Relaxed point defects in Zr2HfO6 (P21/c)

Each is one defect in a periodic cell, named by the atoms that it adds and removes. Nearby atoms may have rearranged, and its site needn't be the most stable one. Unless it was free, the lattice is the bulk crystal's, which may come from another functional.

One O vacancy (Hf32O191Zr64, charge +1, atomic moments summing to 0.5 μB), relaxed in r2SCAN:
287
Lattice="1.7288 10.4216 -10.4955 1.7288 -10.4216 -10.4955 -15.4234 0 0.0179" pbc="T T T"
O 2.951 -0.788 -20.108
Zr -10.654 0.143 -19.912
Hf -5.568 0.221 -19.888
Zr -0.484 0.216 -19.891
O -1.657 1.752 -19.193
O -6.766 1.703 -19.148
O -10.023 -1.288 -18.47
O -4.938 -1.259 -18.482
O 0.201 -1.254 -18.483
O -9.742 1.264 -18.295
O 0.681 1.283 -18.262
O -4.449 1.265 -18.247
O -2.635 -1.716 -17.571
O -7.708 -1.74 -17.528
O 2.531 -1.749 -17.544
Zr -11.15 -2.83 -17.255
Hf -5.993 -2.828 -17.259
Zr -0.907 -2.82 -17.269
Hf -6.006 2.385 -17.266
Zr -0.92 2.386 -17.262
Zr -11.136 2.443 -17.19
Zr 1.35 -0.213 -16.856
Zr -8.906 -0.221 -16.833
Hf -3.811 -0.223 -16.838
O -12.335 -4.346 -16.555
O -2.09 -4.347 -16.57
O -12.321 0.876 -16.606
O -2.097 0.864 -16.572
O -7.171 -4.321 -16.53
O -7.195 0.895 -16.537
O -10.478 -1.331 -15.857
O -5.372 -1.34 -15.859
O -0.229 -1.337 -15.863
O -5.372 3.867 -15.86
O -0.224 3.871 -15.868
O -10.471 3.891 -15.831
O -10.005 -3.866 -15.62
O -4.868 -3.863 -15.62
O 0.244 -3.873 -15.634
O -9.991 1.35 -15.619
O -4.883 1.345 -15.627
O 0.24 1.337 -15.638
O -3.069 -0.882 -14.951
O 2.123 4.318 -14.961
O -8.153 -0.859 -14.923
O 2.112 -0.859 -14.945
O -3.068 4.326 -14.949
O -8.142 4.355 -14.909
Zr -11.579 -4.997 -14.636
Hf -6.432 -4.985 -14.643
Zr -1.338 -4.991 -14.649
Zr -11.575 0.215 -14.638
Hf -6.435 0.221 -14.645
Zr -1.339 0.214 -14.647
Zr -11.582 5.437 -14.623
Hf -6.426 5.434 -14.639
Zr -1.34 5.432 -14.647
Zr -9.33 -2.39 -14.209
Hf -4.237 -2.38 -14.212
Zr 0.919 -2.384 -14.23
Zr -9.316 2.827 -14.195
Hf -4.239 2.827 -14.214
Zr 0.914 2.82 -14.228
O -2.523 1.746 -13.951
O -12.773 -3.481 -13.926
O -7.604 -3.489 -13.907
O -2.522 -3.464 -13.947
O -12.763 1.738 -13.942
O -7.599 1.719 -13.905
O -12.785 6.943 -13.91
O -7.599 6.931 -13.908
O -2.519 6.96 -13.945
O -10.908 -6.479 -13.224
O -5.802 -6.469 -13.233
O -0.662 -6.475 -13.234
O -10.91 -1.264 -13.233
O -5.804 -1.258 -13.237
O -0.662 -1.263 -13.24
O -10.903 3.95 -13.222
O -5.799 3.952 -13.235
O -0.66 3.951 -13.243
O -10.438 -3.944 -12.995
O -5.304 -3.945 -12.996
O -0.189 -3.941 -13.011
O -10.434 1.267 -12.999
O -5.299 1.263 -13
O -0.189 1.272 -13.012
O -10.437 6.481 -12.995
O -5.297 6.474 -12.997
O -0.187 6.488 -13.005
O -8.578 -6.955 -12.283
O -3.503 -6.923 -12.322
O 1.691 -6.914 -12.337
O -8.579 -1.74 -12.29
O -3.498 -1.714 -12.327
O 1.677 -1.728 -12.319
O -8.571 3.47 -12.283
O -3.497 3.493 -12.327
O 1.68 3.487 -12.322
Zr -12.01 -8.02 -12.007
Hf -6.86 -8.032 -12.02
Zr -1.784 -8.027 -12.029
Zr -12.016 -2.821 -12.01
Hf -6.866 -2.822 -12.019
Zr -1.768 -2.817 -12.028
Zr -12.011 2.393 -12.014
Hf -6.856 2.383 -12.015
Zr -1.771 2.39 -12.025
Zr -12.015 7.598 -12.014
Hf -6.857 7.594 -12.018
Zr -1.768 7.605 -12.021
Zr -9.758 -5.421 -11.59
Hf -4.678 -5.426 -11.589
Zr 0.483 -5.427 -11.608
Zr -9.761 -0.213 -11.587
Hf -4.669 -0.219 -11.59
Zr 0.484 -0.214 -11.602
Zr -9.756 4.998 -11.585
Hf -4.664 4.991 -11.59
Zr 0.482 4.997 -11.602
O -2.951 -9.562 -11.32
O -8.028 -9.534 -11.284
O -13.219 -4.329 -11.283
O -8.036 -4.322 -11.281
O -2.964 -4.337 -11.319
O -13.204 0.877 -11.305
O -8.035 0.891 -11.284
O -2.955 0.863 -11.323
O -13.204 6.091 -11.302
O -8.032 6.102 -11.282
O -2.951 6.075 -11.324
O -13.257 -9.443 -11.174
O -6.235 -6.551 -10.609
O -11.335 -6.545 -10.601
O -1.112 -6.534 -10.613
O -11.339 -1.338 -10.606
O -6.234 -1.341 -10.612
O -1.095 -1.342 -10.614
O -11.339 3.882 -10.603
O -6.23 3.87 -10.611
O -1.092 3.873 -10.618
O -11.36 9.108 -10.591
O -6.233 9.081 -10.608
O -1.075 9.095 -10.608
O -10.854 -9.083 -10.375
O -5.735 -9.075 -10.37
O -0.627 -9.065 -10.372
O -10.873 -3.873 -10.369
O -5.736 -3.862 -10.37
O -0.622 -3.878 -10.382
O -10.867 1.346 -10.375
O -5.732 1.348 -10.374
O -0.622 1.337 -10.386
O -10.866 6.568 -10.378
O -5.73 6.557 -10.374
O -0.622 6.558 -10.384
O 1.279 -6.177 -9.712
O -9.012 -6.073 -9.658
O -3.937 -6.09 -9.698
O -9.01 -0.859 -9.663
O -3.932 -0.883 -9.7
O 1.248 -0.88 -9.691
O -3.928 4.328 -9.701
O 1.244 4.344 -9.689
O -9.01 4.356 -9.662
O -3.932 9.538 -9.698
O -9.016 9.558 -9.667
Zr -12.446 -4.993 -9.386
Hf -7.294 -4.983 -9.392
Zr -2.225 -4.965 -9.404
Zr -12.443 0.218 -9.388
Hf -7.297 0.226 -9.396
Zr -2.203 0.219 -9.398
Zr -12.443 5.427 -9.388
Hf -7.288 5.428 -9.397
Zr -2.201 5.431 -9.401
Zr -10.195 -7.587 -8.971
Hf -5.107 -7.59 -8.966
Zr -0.042 -7.555 -8.992
Zr -10.191 -2.386 -8.965
Hf -5.109 -2.374 -8.964
Zr 0.05 -2.386 -8.977
Zr -10.192 2.823 -8.963
Hf -5.098 2.829 -8.964
Zr 0.052 2.823 -8.977
Zr -10.172 8.015 -8.951
Hf -5.103 8.036 -8.963
Zr 0.051 8.035 -8.967
O -13.653 -3.506 -8.666
O -8.468 -3.491 -8.659
O -3.393 -3.453 -8.694
O -13.637 1.73 -8.677
O -8.466 1.722 -8.66
O -3.386 1.746 -8.697
O -8.458 6.927 -8.654
O -13.624 6.968 -8.691
O -3.384 6.961 -8.699
O -11.79 -6.485 -7.974
O -6.675 -6.474 -7.986
O -1.536 -6.463 -7.994
O -11.775 -1.273 -7.979
O -6.668 -1.259 -7.985
O -1.526 -1.264 -7.986
O -11.773 3.941 -7.98
O -6.663 3.951 -7.987
O -1.526 3.951 -7.991
O -1.06 -3.942 -7.757
O -1.054 1.27 -7.758
O -11.297 6.468 -7.75
O -1.05 6.489 -7.764
O -11.3 -3.95 -7.749
O -6.166 -3.95 -7.749
O -11.3 1.262 -7.749
O -6.165 1.262 -7.749
O -6.162 6.473 -7.749
O 0.817 -6.976 -7.125
O -4.368 -6.928 -7.076
O -4.366 -1.717 -7.072
O 0.813 -1.732 -7.065
O -4.361 3.494 -7.076
O 0.812 3.479 -7.069
O -9.467 -6.97 -7.038
O -9.444 -1.747 -7.037
O -9.441 3.467 -7.039
Zr -12.876 -2.82 -6.762
Hf -7.725 -2.822 -6.771
Zr -2.636 -2.817 -6.769
Zr -12.877 2.389 -6.763
Hf -7.728 2.384 -6.771
Zr -2.634 2.389 -6.773
Zr -0.376 -5.423 -6.353
Zr -0.382 4.992 -6.356
Zr -10.616 -5.413 -6.334
Hf -5.537 -5.429 -6.339
Zr -10.625 -0.215 -6.338
Hf -5.534 -0.218 -6.338
Zr -0.381 -0.215 -6.349
Zr -10.624 4.99 -6.338
Hf -5.532 4.989 -6.34
O -14.065 -4.347 -6.051
O -3.817 -4.35 -6.075
O -3.82 0.864 -6.07
O -8.894 -4.326 -6.039
O -14.073 0.88 -6.041
O -8.898 0.886 -6.036
O -12.203 -1.338 -5.351
O -7.096 -1.343 -5.361
O -1.961 -1.342 -5.358
O -12.202 3.873 -5.354
O -7.097 3.869 -5.362
O -1.959 3.87 -5.364
O -11.734 -3.869 -5.122
O -6.597 -3.865 -5.125
O -1.478 -3.877 -5.136
O -11.733 1.34 -5.12
O -6.598 1.347 -5.123
O -1.488 1.334 -5.13
O -4.794 4.326 -4.451
O 0.389 4.322 -4.453
O -9.873 -0.859 -4.412
O -4.795 -0.883 -4.448
O 0.383 -0.885 -4.441
O -9.873 4.352 -4.412
Zr -13.309 0.214 -4.135
Hf -8.159 0.224 -4.147
Zr -3.069 0.219 -4.147
Zr -11.053 -2.387 -3.715
Hf -5.965 -2.381 -3.716
Zr -0.823 -2.378 -3.721
Zr -11.054 2.823 -3.715
Hf -5.97 2.832 -3.719
Zr -0.812 2.824 -3.728
O -14.522 1.696 -3.388
O -9.33 1.72 -3.41
O -4.253 1.749 -3.446
O -12.632 -1.268 -2.722
O -7.527 -1.259 -2.737
O -2.389 -1.258 -2.733
O -12.167 1.267 -2.497
O -7.028 1.264 -2.499
O -1.922 1.274 -2.499
O -10.3 -1.743 -1.79
O -5.225 -1.716 -1.824
O -0.037 -1.684 -1.792
Zr -11.468 -0.209 -1.101
Hf -6.4 -0.22 -1.094
Zr -1.255 -0.191 -1.088
